Relaxed structures from a DFT study of the aqueous equilibrium [Ba(H2O)9]²⁺ + C6H4O2²⁻ ⇌ [Ba(C6H4O2)(H2O)7] + 2 H2O; ligand, in any protonation state: catecholate

They can include metastable forms and fragments. Learned potentials proposed many of the starting structures.

A dissolved species (1 Ba, 6 C, 20 H and 10 O atoms, singlet), relaxed in B3LYP-D4 in a continuum of water:
37
pbc="F F F"
Ba 0.958 -1.076 0.493
O -1.087 0.775 0.903
C -1.595 1.517 -0.088
C -2.621 2.454 0.138
C -3.153 3.237 -0.898
C -2.661 3.091 -2.196
C -1.639 2.162 -2.448
C -1.09 1.367 -1.427
O -0.113 0.477 -1.669
H -2.999 2.561 1.16
H -3.95 3.955 -0.683
H -3.064 3.693 -3.016
H -1.244 2.037 -3.462
O -1.118 -1.98 -1.484
O -1.711 -1.609 1.742
O 1.342 -3.86 0.211
O 1.848 -1.392 -2.272
O 2.192 1.389 -0.704
O 1.388 -2.174 3.083
O 1.007 1.268 2.37
O 3.75 -1.191 0.923
H -2.005 -1.938 -1.097
H -0.884 -1.036 -1.705
H -1.829 -1.614 2.703
H -1.698 -0.641 1.481
H 1.269 -4.464 0.966
H 0.977 -4.354 -0.539
H 1.254 -0.659 -2.528
H 2.736 -1.088 -2.513
H 1.332 1.22 -1.181
H 2.027 2.167 -0.152
H 2.209 -1.961 3.553
H 0.695 -2.11 3.759
H 0.12 1.276 1.902
H 0.8 1.14 3.307
H 4.211 -2.044 0.926
H 4.343 -0.593 0.442

A dissolved species (1 Ba, 6 C, 20 H and 10 O atoms, singlet), relaxed in B3LYP-D4 in a continuum of water:
37
pbc="F F F"
Ba 0.182 1.092 0.211
O -1.807 -0.355 -1.145
C -1.45 -1.526 -1.659
C -2.347 -2.605 -1.805
C -1.94 -3.835 -2.336
C -0.616 -4.025 -2.742
C 0.3 -2.971 -2.609
C -0.109 -1.751 -2.079
O 0.762 -0.689 -1.921
H -3.383 -2.453 -1.487
H -2.666 -4.648 -2.432
H -0.289 -4.981 -3.157
H 1.343 -3.093 -2.916
O 0.93 0.583 3.168
O 1.779 3.464 -0.233
O 2.147 2.767 2.314
O 3.004 0.821 0.721
O -2.349 0.25 1.347
O -0.442 3.297 1.98
O 0.698 -1.492 1.319
O -1.257 2.035 -2.117
H 1.659 -0.943 -2.189
H 0.217 0.818 3.779
H 1.45 1.433 3.016
H 1.305 4.302 -0.332
H 2.726 3.263 2.91
H 2.035 3.414 0.734
H 3.264 0.024 1.205
H 2.907 1.537 1.415
H -2.372 -0.174 0.444
H -2.338 -0.483 1.98
H -0.973 3.094 2.764
H 0.511 3.258 2.283
H -0.025 -2.132 1.412
H 0.793 -1.073 2.198
H -2.004 2.65 -2.071
H -1.644 1.128 -1.971

A dissolved species (1 Ba, 6 C, 20 H and 10 O atoms, singlet), relaxed in B3LYP-D4 in a continuum of water:
37
pbc="F F F"
Ba 0.955 -1.06 0.41
O -1.088 0.776 0.859
C -1.583 1.548 -0.114
C -2.602 2.489 0.13
C -3.122 3.302 -0.888
C -2.624 3.185 -2.188
C -1.608 2.254 -2.458
C -1.072 1.428 -1.454
O -0.1 0.538 -1.713
H -2.985 2.573 1.153
H -3.913 4.022 -0.659
H -3.017 3.811 -2.994
H -1.209 2.151 -3.472
O -1.096 -1.931 -1.576
O -1.705 -1.629 1.646
O 1.345 -3.893 0.413
O 1.864 -1.315 -2.348
O 2.195 1.425 -0.691
O 1.371 -2.47 2.905
O 0.974 1.135 2.408
O 3.726 -1.201 0.905
H -1.985 -1.907 -1.192
H -0.875 -0.982 -1.784
H -1.81 -1.656 2.609
H -1.701 -0.657 1.406
H 1.333 -3.971 1.384
H 0.699 -4.542 0.095
H 1.27 -0.578 -2.591
H 2.753 -1.007 -2.576
H 1.345 1.274 -1.191
H 2.029 2.202 -0.137
H 0.658 -2.546 3.558
H 2.174 -2.326 3.431
H 0.098 1.206 1.927
H 0.746 0.97 3.334
H 4.208 -2.043 0.941
H 4.352 -0.574 0.511

A dissolved species with 12 outer waters (1 Ba, 6 C, 44 H and 22 O atoms, singlet), relaxed in B3LYP-D4 in a continuum of water:
73
pbc="F F F"
Ba 0.42 -0.294 -0.015
O -2.122 1.102 0.828
C -2.709 1.824 -0.149
C -3.748 2.73 0.124
C -4.366 3.474 -0.893
C -3.943 3.317 -2.214
C -2.903 2.423 -2.508
C -2.263 1.671 -1.504
O -1.264 0.829 -1.789
H -4.076 2.844 1.161
H -5.173 4.169 -0.645
H -4.416 3.886 -3.02
H -2.562 2.296 -3.54
O -1.977 -1.072 -3.49
O -2.311 -1.489 0.521
O 0.544 -3.221 -0.035
O 1.428 -1.386 -2.402
O 2.061 1.708 -1.36
O 0.227 -1.158 2.751
O 0.203 2.126 1.591
O 3.135 -0.751 0.929
H -1.942 -1.882 -2.937
H -1.74 -0.338 -2.848
H -2.347 -1.897 1.399
H -2.387 -0.497 0.668
H 0.205 -3.549 0.834
H -0.165 -3.418 -0.683
H 1.143 -1.165 -3.314
H 2.394 -1.563 -2.452
H 1.61 1.765 -2.24
H 1.905 2.581 -0.927
H -0.397 -0.734 3.388
H 1.114 -0.963 3.129
H -0.758 1.894 1.467
H 0.413 2.048 2.552
H 3.289 -1.699 0.71
H 3.744 -0.249 0.339
O -3.382 1.018 3.121
H -4.098 0.374 3.017
H -2.933 1.068 2.214
O 0.302 -0.733 -4.868
H -0.591 -0.944 -4.478
H 0.397 -1.286 -5.658
O 2.737 -0.259 3.539
H 3.348 -0.752 4.106
H 3.036 -0.414 2.605
O 0.913 1.778 4.239
H 1.613 1.111 4.071
H 0.126 1.246 4.492
O 4.473 0.603 -1.054
H 5.197 1.243 -0.998
H 3.645 1.12 -1.248
O -1.803 -3.166 -1.588
H -2.427 -3.905 -1.641
H -2.124 -2.598 -0.846
O -0.369 -3.777 2.478
H 0.207 -4.327 3.029
H -0.131 -2.839 2.699
O 3.246 -3.337 -0.023
H 3.569 -4.136 0.418
H 2.262 -3.431 -0.09
O 0.458 1.792 -3.558
H 0.567 1.051 -4.184
H -0.25 1.455 -2.928
O -1.331 0.158 4.582
H -1.627 -0.303 5.38
H -2.156 0.461 4.106
O 4.165 -1.909 -2.245
H 4.402 -1.038 -1.86
H 3.976 -2.481 -1.47
O 1.356 3.978 0.02
H 0.906 3.39 0.681
H 2.058 4.429 0.513
